Relaxed structures from a DFT study of As substituting for Si at the Σ19 (331)[1-10] symmetric tilt grain boundary in diamond-cubic Si

They can include metastable forms and reference structures, such as a clean host or a free molecule. Learned potentials proposed many of the starting structures, and made any amorphous part.

A periodic cell (AsSi155, net moment 0.3 μB), relaxed in r2SCAN:
156
Lattice="5.7745 8.3901 0 -5.7745 8.3901 0 0 0 32.5489" pbc="T T T"
Si -0.002 4.556 -0.001
Si -1.926 5.89 -0.001
Si 1.924 5.889 -0.001
Si -1.926 12.946 -0.001
Si 1.924 12.945 -0.001
Si -0.001 14.28 -0.001
Si -3.851 8.787 1.187
Si -0.001 8.788 1.188
Si 3.849 8.788 1.188
Si -1.926 7.516 1.649
Si 1.924 7.516 1.65
Si -0.001 15.906 1.649
Si -0.001 3.56 2.198
Si -1.926 11.95 2.198
Si 1.924 11.95 2.199
Si -3.851 10.651 2.59
Si -0.001 10.651 2.595
Si 3.848 10.651 2.595
Si -1.926 6.584 3.744
Si 1.924 6.584 3.745
Si -0.001 14.974 3.744
Si -0.001 5.248 3.899
Si -1.926 13.639 3.899
Si 1.924 13.638 3.9
Si -3.851 9.741 4.799
Si -0.001 9.743 4.808
Si 3.849 9.743 4.808
Si -0.001 0.034 5.178
Si -1.926 8.424 5.178
Si 1.924 8.424 5.18
Si -0.001 4.379 6.095
Si -1.926 12.769 6.095
Si 1.924 12.769 6.097
Si -1.926 3.067 6.433
Si 1.924 3.066 6.419
Si -0.001 11.457 6.433
Si -1.926 7.525 7.338
Si 1.924 7.526 7.341
Si -0.001 15.916 7.338
Si -3.851 6.193 7.627
Si -0.002 6.193 7.624
Si 3.849 6.193 7.625
Si -3.851 10.579 8.609
Si -0.001 10.585 8.632
Si 3.849 10.585 8.632
Si 0 0.862 8.913
Si -1.927 9.252 8.913
Si 1.924 9.252 8.919
Si -0.002 5.32 9.823
Si -1.925 13.71 9.823
Si 1.924 13.71 9.826
Si 1.923 4.005 10.128
Si -1.926 4.008 10.161
Si -0.001 12.398 10.161
Si -1.927 8.354 11.075
Si 1.924 8.359 11.082
Si 0.001 16.744 11.075
Si 0.001 7.039 11.447
Si 3.847 7.039 11.447
Si -3.85 7.035 11.452
Si 1.923 3.122 12.31
Si -1.927 3.144 12.36
Si -0.002 11.534 12.36
Si -0.007 1.802 12.51
Si -1.922 10.192 12.51
Si 1.923 10.199 12.519
Si -3.851 6.131 13.669
Si -0.013 6.143 13.664
Si 3.86 6.144 13.663
Si 1.924 4.843 13.932
Si -1.926 4.83 14.063
Si -0.001 13.221 14.063
Si 0.01 0.873 14.609
Si -1.936 9.262 14.608
Si 1.923 9.272 14.618
Si -3.851 7.989 15.086
Si -0.001 8.006 15.086
Si 3.848 8.006 15.086
Si -0.029 2.481 16.274
Si -1.927 3.858 16.274
As 1.924 3.883 16.274
Si -1.897 10.871 16.274
Si 1.923 10.894 16.274
Si 0 12.248 16.274
Si -3.851 7.989 17.461
Si -0.001 8.006 17.462
Si 3.848 8.006 17.462
Si 0.01 0.872 17.939
Si -1.936 9.261 17.94
Si 1.923 9.272 17.93
Si -1.926 4.83 18.485
Si -0.001 13.22 18.485
Si 1.924 4.843 18.616
Si -3.851 6.131 18.879
Si -0.013 6.143 18.884
Si 3.86 6.143 18.885
Si -0.006 1.802 20.038
Si -1.922 10.192 20.038
Si 1.923 10.199 20.029
Si -1.927 3.143 20.188
Si 1.923 3.121 20.238
Si -0.002 11.533 20.188
Si -3.85 7.035 21.096
Si 0.001 7.038 21.1
Si 3.848 7.039 21.101
Si -1.928 8.353 21.473
Si 1.924 8.358 21.465
Si 0.001 16.743 21.473
Si -1.926 4.008 22.387
Si 1.924 4.004 22.42
Si -0.001 12.398 22.387
Si -0.002 5.32 22.724
Si -1.925 13.71 22.724
Si 1.924 13.71 22.722
Si 0 0.861 23.634
Si -1.927 9.251 23.634
Si 1.924 9.252 23.628
Si -3.851 10.578 23.939
Si -0.001 10.584 23.916
Si 3.849 10.585 23.916
Si -3.851 6.192 24.921
Si -0.002 6.193 24.923
Si 3.849 6.193 24.923
Si -1.926 7.525 25.209
Si 1.924 7.526 25.206
Si 0 15.915 25.209
Si -1.926 3.067 26.114
Si 1.924 3.065 26.128
Si -0.001 11.457 26.114
Si 1.924 12.768 26.45
Si -0.001 4.378 26.452
Si -1.926 12.769 26.452
Si -0.001 0.034 27.37
Si -1.926 8.424 27.37
Si 1.924 8.424 27.367
Si -3.851 9.741 27.749
Si -0.001 9.743 27.74
Si 3.849 9.742 27.74
Si -0.001 5.248 28.648
Si -1.926 13.639 28.648
Si 1.923 13.638 28.647
Si -1.926 6.583 28.803
Si 1.924 6.584 28.802
Si -0.001 14.974 28.803
Si -3.851 10.651 29.958
Si -0.001 10.651 29.952
Si 3.848 10.651 29.952
Si -0.001 3.56 30.349
Si -1.926 11.95 30.349
Si 1.924 11.95 30.348
Si -1.926 7.516 30.898
Si 1.924 7.516 30.898
Si -0.001 15.906 30.898
Si -3.851 8.787 31.361
Si -0.001 8.788 31.359
Si 3.849 8.788 31.359

A periodic cell (AsSi155), relaxed in r2SCAN:
156
Lattice="5.7745 8.3901 0 -5.7745 8.3901 0 0 0 32.5489" pbc="T T T"
Si -1.925 5.89 -0.003
Si 1.925 5.89 -0.003
Si 0 14.28 -0.003
Si -3.85 8.787 1.184
Si 0 8.788 1.185
Si 3.849 8.788 1.185
Si -1.925 7.518 1.647
Si 1.924 7.518 1.647
Si 0 15.908 1.647
Si 0 3.562 2.196
Si -1.925 11.952 2.196
Si 1.925 11.952 2.197
Si -3.85 10.652 2.589
Si 0 10.652 2.592
Si 3.849 10.652 2.592
Si -1.925 6.584 3.742
Si 1.925 6.585 3.743
Si 0 14.975 3.743
Si 0 5.249 3.897
Si -1.925 13.639 3.898
Si 1.925 13.639 3.899
Si -3.85 9.743 4.799
Si 0 9.744 4.805
Si 3.85 9.744 4.804
Si 0 0.036 5.176
Si -1.925 8.426 5.176
Si 1.925 8.426 5.176
Si 0 4.379 6.094
Si -1.924 12.77 6.094
Si 1.925 12.771 6.097
Si -1.925 3.068 6.431
Si 1.925 3.066 6.424
Si 0 11.458 6.431
Si -1.926 7.528 7.337
Si 1.925 7.528 7.338
Si 0.001 15.918 7.338
Si -3.85 6.194 7.626
Si -0.001 6.196 7.62
Si 3.85 6.196 7.62
Si -3.851 10.577 8.62
Si 0 10.587 8.629
Si 3.849 10.586 8.63
Si -0.003 0.861 8.918
Si -1.923 9.251 8.917
Si 1.924 9.254 8.915
Si -0.006 5.323 9.817
Si -1.919 13.713 9.818
Si 1.925 13.712 9.825
Si 1.924 4.017 10.127
Si -1.927 4.007 10.161
Si 0.002 12.397 10.161
Si -1.931 8.356 11.082
Si 1.925 8.365 11.08
Si 0.006 16.746 11.083
Si 0.005 7.041 11.44
Si 3.843 7.041 11.441
Si -3.85 7.033 11.458
Si 1.924 3.094 12.284
Si -1.929 3.143 12.36
Si 0 11.534 12.36
Si -0.015 1.799 12.531
Si -1.912 10.189 12.53
Si 1.923 10.198 12.524
Si -3.851 6.135 13.673
Si -0.05 6.164 13.662
Si 3.894 6.162 13.66
Si -1.934 4.811 14.076
As 1.922 4.81 14.056
Si 0.005 13.201 14.076
Si 0.005 0.86 14.625
Si -1.926 9.251 14.624
Si 1.926 9.273 14.623
Si -3.848 7.989 15.094
Si 0.012 8.003 15.101
Si 3.838 8.001 15.1
Si -0.02 2.493 16.272
Si -1.931 3.839 16.283
Si -1.911 10.883 16.272
Si 1.922 10.895 16.278
Si 0 12.229 16.283
Si 1.922 3.78 16.359
Si -3.85 7.995 17.466
Si 0.003 7.998 17.474
Si 3.845 7.998 17.473
Si 0.003 0.872 17.93
Si -1.929 9.262 17.93
Si 1.924 9.267 17.931
Si -1.926 4.829 18.486
Si 1.925 4.833 18.516
Si -0.001 13.219 18.486
Si -3.851 6.131 18.877
Si -0.005 6.133 18.882
Si 3.853 6.133 18.882
Si -0.003 1.806 20.027
Si -1.925 10.196 20.027
Si 1.923 10.197 20.029
Si -1.927 3.142 20.187
Si 1.923 3.134 20.204
Si -0.001 11.532 20.187
Si -3.851 7.037 21.091
Si -0.001 7.038 21.095
Si 3.848 7.038 21.096
Si -1.926 8.356 21.464
Si 1.924 8.357 21.464
Si -0.001 16.746 21.464
Si -1.925 4.009 22.385
Si 1.924 4.007 22.397
Si -0.001 12.399 22.385
Si -0.001 5.322 22.721
Si -1.925 13.711 22.721
Si 1.924 13.712 22.718
Si -0.001 0.864 23.627
Si -1.926 9.254 23.627
Si 1.924 9.254 23.627
Si -3.851 10.584 23.921
Si -0.001 10.586 23.914
Si 3.849 10.586 23.914
Si -3.85 6.195 24.917
Si -0.001 6.195 24.919
Si 3.849 6.195 24.919
Si -1.926 7.528 25.204
Si 1.924 7.528 25.204
Si 0 15.918 25.204
Si -1.925 3.069 26.112
Si 1.924 3.068 26.117
Si -0.001 11.459 26.112
Si -0.001 4.381 26.448
Si -1.926 12.771 26.448
Si 1.924 12.771 26.447
Si -0.001 0.036 27.366
Si -1.926 8.426 27.366
Si 1.924 8.426 27.366
Si -3.85 9.744 27.742
Si -0.001 9.745 27.738
Si 3.849 9.745 27.738
Si -0.001 5.25 28.645
Si -1.926 13.64 28.645
Si 1.924 13.64 28.644
Si -1.925 6.585 28.801
Si 1.924 6.586 28.801
Si -0.001 14.976 28.8
Si -3.85 10.652 29.953
Si 0 10.653 29.951
Si 3.849 10.653 29.951
Si -0.001 3.562 30.346
Si -1.925 11.952 30.346
Si 1.924 11.952 30.345
Si -1.925 7.518 30.896
Si 1.924 7.518 30.897
Si -0.001 15.908 30.896
Si -3.85 8.787 31.358
Si -0.001 8.788 31.358
Si 3.849 8.788 31.358
Si 0 4.557 32.545
Si -1.925 12.947 32.545
Si 1.925 12.947 32.545

A periodic cell (AsSi155), relaxed in r2SCAN:
156
Lattice="5.7745 8.3901 0 -5.7745 8.3901 0 0 0 32.5489" pbc="T T T"
Si 0 4.556 0.002
Si -1.925 5.89 0.002
Si 1.924 5.89 0.002
Si -1.925 12.946 0.002
Si 1.925 12.946 0.002
Si 0 14.28 0.005
Si -3.85 8.789 1.19
Si 0 8.789 1.19
Si 3.849 8.789 1.191
Si -1.925 7.519 1.652
Si 1.924 7.519 1.652
Si 0 15.909 1.655
Si 0 3.563 2.204
Si -1.925 11.953 2.205
Si 1.925 11.952 2.205
Si -3.85 10.652 2.6
Si 0 10.653 2.599
Si 3.85 10.652 2.6
Si -1.925 6.587 3.748
Si 1.925 6.587 3.749
Si 0 14.978 3.753
Si 0 5.251 3.905
Si -1.925 13.641 3.906
Si 1.925 13.641 3.906
Si -3.85 9.744 4.814
Si 0 9.745 4.813
Si 3.85 9.744 4.814
Si 0.001 0.036 5.192
Si -1.925 8.426 5.185
Si 1.925 8.426 5.185
Si 0 4.383 6.103
Si -1.924 12.773 6.105
Si 1.925 12.773 6.105
Si -1.924 3.07 6.439
Si 1.925 3.07 6.439
Si 0 11.46 6.439
Si -1.924 7.529 7.347
Si 1.925 7.529 7.348
Si 0.001 15.916 7.357
Si -3.846 6.194 7.637
Si 0 6.195 7.634
Si 3.848 6.195 7.637
Si -3.848 10.588 8.639
Si 0 10.589 8.639
Si 3.848 10.588 8.638
Si 0 0.87 8.931
Si -1.923 9.255 8.925
Si 1.923 9.255 8.925
Si 0.001 5.325 9.834
Si -1.925 13.713 9.837
Si 1.926 13.712 9.838
Si -1.919 4.008 10.17
Si 1.922 4.009 10.169
Si 0 12.402 10.17
Si -1.922 8.36 11.088
Si 1.921 8.36 11.088
Si 0 16.737 11.092
Si -3.844 7.04 11.462
Si 0 7.039 11.461
Si 3.843 7.04 11.462
Si -1.941 3.153 12.378
Si 1.939 3.153 12.376
Si -0.001 11.54 12.368
Si 0 1.834 12.485
Si -1.92 10.197 12.525
Si 1.917 10.197 12.525
Si -3.856 6.13 13.671
Si -0.001 6.14 13.676
Si 3.854 6.132 13.672
Si -1.924 4.84 14.079
Si 1.921 4.84 14.079
Si -0.001 13.219 14.079
As 0 0.859 14.623
Si -1.902 9.279 14.626
Si 1.906 9.278 14.626
Si -3.776 7.973 15.107
Si 0.001 7.99 15.099
Si 3.78 7.975 15.109
Si -0.005 2.512 16.325
Si -1.937 3.834 16.27
Si 1.929 3.833 16.271
Si -1.922 10.894 16.282
Si 1.916 10.894 16.282
Si -0.003 12.231 16.282
Si -3.84 7.997 17.473
Si 0 7.994 17.466
Si 3.841 7.998 17.475
Si 0 0.851 17.939
Si -1.919 9.264 17.927
Si 1.92 9.264 17.927
Si -1.918 4.822 18.482
Si 1.916 4.821 18.482
Si -0.002 13.217 18.483
Si -3.849 6.122 18.872
Si -0.001 6.131 18.875
Si 3.846 6.122 18.873
Si -0.001 1.804 20.031
Si -1.925 10.193 20.026
Si 1.922 10.193 20.026
Si -1.928 3.137 20.184
Si 1.924 3.137 20.185
Si -0.002 11.53 20.185
Si -3.847 7.032 21.088
Si -0.001 7.034 21.091
Si 3.845 7.032 21.087
Si -1.925 8.353 21.462
Si 1.923 8.354 21.462
Si -0.001 16.737 21.46
Si -1.925 4.005 22.383
Si 1.923 4.006 22.383
Si -0.001 12.397 22.383
Si -0.001 5.319 22.718
Si -1.926 13.709 22.717
Si 1.925 13.709 22.717
Si -0.001 0.859 23.623
Si -1.926 9.251 23.625
Si 1.923 9.251 23.625
Si -3.851 10.583 23.913
Si -0.001 10.585 23.913
Si 3.849 10.582 23.913
Si -3.85 6.193 24.917
Si -0.001 6.193 24.918
Si 3.848 6.193 24.916
Si -1.925 7.526 25.205
Si 1.924 7.526 25.205
Si -0.001 15.915 25.204
Si -1.925 3.067 26.112
Si 1.923 3.067 26.112
Si -0.001 11.458 26.112
Si -0.001 4.38 26.448
Si -1.926 12.77 26.448
Si 1.924 12.77 26.448
Si -0.001 0.034 27.367
Si -1.926 8.425 27.367
Si 1.924 8.425 27.367
Si -3.851 9.744 27.74
Si -0.001 9.744 27.74
Si 3.849 9.743 27.74
Si -0.001 5.249 28.646
Si -1.926 13.639 28.646
Si 1.924 13.639 28.646
Si -1.926 6.585 28.803
Si 1.924 6.585 28.803
Si -0.001 14.975 28.804
Si -3.85 10.652 29.954
Si -0.001 10.652 29.953
Si 3.849 10.652 29.954
Si -0.001 3.562 30.349
Si -1.925 11.952 30.349
Si 1.924 11.952 30.349
Si -1.926 7.518 30.901
Si 1.924 7.518 30.901
Si -0.001 15.907 30.902
Si -3.85 8.788 31.362
Si -0.001 8.788 31.362
Si 3.849 8.788 31.362

A periodic cell (AsSi155), relaxed in r2SCAN:
156
Lattice="5.7745 8.3901 0 -5.7745 8.3901 0 0 0 32.5489" pbc="T T T"
Si 0 4.559 0
Si -1.925 5.892 0.001
Si 1.925 5.892 0.001
Si -1.925 12.949 0
Si 1.925 12.949 0
Si 0 14.283 0.001
Si -3.85 8.791 1.189
Si 0 8.791 1.189
Si 3.849 8.791 1.189
Si -1.925 7.521 1.651
Si 1.924 7.521 1.651
Si 0 15.911 1.652
Si 0 3.565 2.202
Si -1.925 11.955 2.203
Si 1.924 11.955 2.203
Si -3.85 10.655 2.597
Si 0 10.655 2.597
Si 3.849 10.655 2.597
Si -1.925 6.589 3.748
Si 1.925 6.589 3.748
Si 0 14.979 3.75
Si 0 5.253 3.904
Si -1.925 13.643 3.905
Si 1.925 13.643 3.905
Si -3.85 9.748 4.812
Si 0 9.748 4.811
Si 3.849 9.748 4.812
Si 0 0.039 5.188
Si -1.925 8.429 5.184
Si 1.924 8.429 5.184
Si 0 4.384 6.103
Si -1.925 12.774 6.104
Si 1.924 12.774 6.104
Si -1.925 3.071 6.439
Si 1.924 3.071 6.439
Si 0 11.462 6.438
Si -1.925 7.531 7.346
Si 1.924 7.531 7.346
Si 0 15.922 7.352
Si -3.85 6.198 7.634
Si 0 6.198 7.633
Si 3.849 6.198 7.634
Si -3.85 10.588 8.639
Si -0.001 10.589 8.637
Si 3.849 10.588 8.638
Si -0.001 0.866 8.935
Si -1.925 9.255 8.925
Si 1.924 9.256 8.925
Si 0 5.326 9.832
Si -1.924 13.716 9.833
Si 1.923 13.716 9.834
Si -1.926 4.013 10.164
Si 1.925 4.013 10.165
Si 0 12.402 10.167
Si -1.924 8.359 11.088
Si 1.923 8.359 11.088
Si -0.001 16.746 11.103
Si -3.847 7.038 11.464
Si -0.001 7.04 11.46
Si 3.845 7.038 11.464
Si -1.934 3.146 12.362
Si 1.93 3.146 12.363
Si -0.001 11.537 12.364
Si -0.002 1.826 12.525
Si -1.923 10.198 12.524
Si 1.919 10.198 12.524
Si -3.854 6.133 13.68
Si -0.001 6.14 13.677
Si 3.852 6.133 13.68
Si -1.921 4.832 14.06
Si 1.918 4.832 14.061
Si -0.001 13.218 14.071
Si 0.001 0.827 14.592
Si -1.918 9.268 14.62
Si 1.919 9.268 14.621
Si -3.833 8 15.092
Si 0.001 8 15.09
Si 3.835 8 15.092
As -0.005 2.506 16.276
Si -1.988 3.868 16.275
Si 1.98 3.867 16.275
Si -1.912 10.885 16.275
Si 1.904 10.886 16.275
Si -0.005 12.242 16.275
Si -3.833 8 17.458
Si 0.001 8 17.46
Si 3.835 8 17.458
Si -1.917 9.268 17.93
Si 1.919 9.268 17.93
Si 0.001 0.827 17.959
Si -1.921 4.832 18.491
Si 1.918 4.832 18.489
Si -0.001 13.218 18.479
Si -3.854 6.133 18.87
Si -0.001 6.14 18.873
Si 3.852 6.133 18.87
Si -0.002 1.826 20.026
Si -1.923 10.199 20.026
Si 1.919 10.198 20.026
Si -1.934 3.146 20.189
Si 1.93 3.146 20.188
Si -0.001 11.537 20.187
Si -3.847 7.038 21.086
Si -0.001 7.039 21.09
Si 3.845 7.038 21.086
Si -0.001 16.746 21.448
Si -1.924 8.359 21.462
Si 1.923 8.359 21.462
Si -1.926 4.013 22.386
Si 1.925 4.013 22.386
Si 0 12.401 22.384
Si 0 5.325 22.718
Si -1.924 13.716 22.717
Si 1.923 13.716 22.717
Si -0.001 0.866 23.615
Si -1.925 9.255 23.625
Si 1.924 9.255 23.625
Si -3.85 10.588 23.912
Si -0.001 10.589 23.914
Si 3.849 10.588 23.912
Si -3.85 6.198 24.916
Si 0 6.197 24.917
Si 3.849 6.198 24.916
Si -1.925 7.531 25.204
Si 1.924 7.531 25.204
Si 0 15.922 25.198
Si -1.925 3.071 26.111
Si 1.924 3.071 26.111
Si 0 11.461 26.113
Si 0 4.384 26.447
Si -1.925 12.774 26.446
Si 1.924 12.774 26.446
Si -0.001 0.039 27.363
Si -1.925 8.428 27.367
Si 1.924 8.428 27.367
Si -3.85 9.747 27.739
Si -0.001 9.747 27.74
Si 3.849 9.747 27.739
Si 0 5.252 28.645
Si -1.925 13.642 28.645
Si 1.925 13.643 28.645
Si -1.925 6.588 28.802
Si 1.924 6.588 28.802
Si 0 14.979 28.8
Si -3.85 10.655 29.953
Si 0 10.655 29.953
Si 3.849 10.655 29.953
Si 0 3.565 30.348
Si -1.925 11.955 30.347
Si 1.924 11.955 30.347
Si -1.925 7.52 30.899
Si 1.924 7.521 30.899
Si 0 15.911 30.898
Si -3.85 8.791 31.361
Si -0.001 8.791 31.361
Si 3.849 8.791 31.361

A periodic cell (AsSi155), relaxed in r2SCAN:
156
Lattice="5.7745 8.3901 0 -5.7745 8.3901 0 0 0 32.5489" pbc="T T T"
Si 0 4.551 -0.003
Si -1.925 5.885 -0.003
Si 1.925 5.885 -0.002
Si -1.925 12.942 -0.003
Si 1.925 12.942 -0.003
Si 0 14.275 -0.002
Si -3.85 8.784 1.186
Si 0 8.784 1.186
Si 3.849 8.784 1.186
Si -1.925 7.513 1.647
Si 1.925 7.514 1.647
Si 0 15.904 1.647
Si 0 3.558 2.2
Si -1.925 11.948 2.199
Si 1.925 11.948 2.199
Si -3.85 10.648 2.595
Si 0 10.648 2.594
Si 3.85 10.648 2.595
Si -1.925 6.582 3.745
Si 1.925 6.582 3.745
Si 0 14.972 3.745
Si 0 5.246 3.902
Si -1.925 13.636 3.901
Si 1.925 13.636 3.901
Si -3.85 9.741 4.809
Si 0 9.74 4.808
Si 3.849 9.741 4.809
Si 0 0.031 5.181
Si -1.925 8.421 5.181
Si 1.925 8.421 5.182
Si 0 4.378 6.102
Si -1.925 12.768 6.099
Si 1.925 12.768 6.099
Si -1.925 3.066 6.435
Si 1.925 3.066 6.435
Si 0 11.456 6.434
Si -1.926 7.524 7.345
Si 1.926 7.524 7.345
Si 0 15.915 7.344
Si -3.85 6.191 7.631
Si 0 6.192 7.634
Si 3.85 6.191 7.63
Si -3.852 10.585 8.635
Si -0.001 10.584 8.634
Si 3.851 10.584 8.634
Si -0.001 0.86 8.922
Si -1.926 9.252 8.92
Si 1.925 9.253 8.92
Si -0.001 5.313 9.834
Si -1.924 13.71 9.83
Si 1.923 13.71 9.831
Si -1.928 4.004 10.168
Si 1.928 4.005 10.168
Si -0.001 12.395 10.165
Si -1.933 8.356 11.082
Si 1.932 8.356 11.083
Si 0 16.747 11.085
Si -0.001 7.051 11.444
Si -3.854 7.035 11.457
Si 3.853 7.035 11.457
Si -1.922 3.143 12.37
Si 1.918 3.143 12.371
Si -0.001 11.536 12.366
Si -0.002 1.801 12.528
Si -1.922 10.198 12.516
Si 1.918 10.197 12.517
Si -0.001 6.097 13.637
Si -3.856 6.13 13.668
Si 3.854 6.131 13.669
Si -1.938 4.829 14.081
Si 1.936 4.83 14.083
Si -0.001 13.217 14.07
Si 0 0.872 14.625
Si -1.997 9.292 14.624
Si 1.996 9.291 14.624
Si -3.867 7.976 15.098
As 0 8.014 15.084
Si 3.866 7.977 15.098
Si -0.003 2.496 16.275
Si -1.922 3.832 16.279
Si 1.917 3.833 16.279
Si -1.928 10.904 16.282
Si 1.921 10.904 16.282
Si -0.004 12.233 16.274
Si -3.858 7.989 17.464
Si 0.001 8.03 17.525
Si 3.859 7.989 17.464
Si 0.001 0.871 17.926
Si -1.947 9.266 17.918
Si 1.948 9.266 17.918
Si -1.932 4.823 18.48
Si 1.929 4.823 18.479
Si -0.001 13.215 18.48
Si -3.853 6.127 18.875
Si -0.002 6.114 18.867
Si 3.85 6.127 18.875
Si -0.001 1.801 20.023
Si -1.925 10.192 20.022
Si 1.922 10.192 20.022
Si -1.925 3.137 20.181
Si 1.921 3.137 20.181
Si -0.001 11.527 20.179
Si -3.852 7.033 21.088
Si -0.001 7.039 21.081
Si 3.851 7.032 21.088
Si -1.927 8.352 21.457
Si 1.926 8.351 21.457
Si -0.001 16.743 21.46
Si -1.927 4.004 22.379
Si 1.926 4.004 22.379
Si -0.001 12.393 22.379
Si 0 5.317 22.707
Si -1.925 13.707 22.714
Si 1.924 13.708 22.714
Si -0.001 0.859 23.622
Si -1.926 9.249 23.62
Si 1.924 9.249 23.62
Si -3.851 10.582 23.91
Si -0.001 10.581 23.909
Si 3.849 10.582 23.91
Si -3.85 6.19 24.913
Si 0 6.19 24.908
Si 3.85 6.19 24.913
Si -1.925 7.523 25.199
Si 1.925 7.523 25.199
Si 0 15.914 25.201
Si -1.925 3.064 26.108
Si 1.925 3.064 26.108
Si 0 11.454 26.109
Si 0 4.378 26.441
Si -1.925 12.767 26.444
Si 1.924 12.767 26.444
Si 0 0.031 27.363
Si -1.925 8.421 27.362
Si 1.924 8.42 27.362
Si -3.85 9.74 27.735
Si 0 9.739 27.735
Si 3.849 9.74 27.735
Si 0 5.246 28.64
Si -1.925 13.635 28.642
Si 1.925 13.635 28.642
Si -1.925 6.581 28.799
Si 1.924 6.581 28.799
Si 0 14.971 28.799
Si -3.85 10.647 29.949
Si 0 10.647 29.949
Si 3.849 10.647 29.949
Si 0 3.558 30.343
Si -1.925 11.947 30.344
Si 1.925 11.947 30.344
Si -1.925 7.513 30.896
Si 1.925 7.513 30.896
Si 0 15.903 30.896
Si -3.85 8.783 31.358
Si 0 8.783 31.358
Si 3.849 8.784 31.358
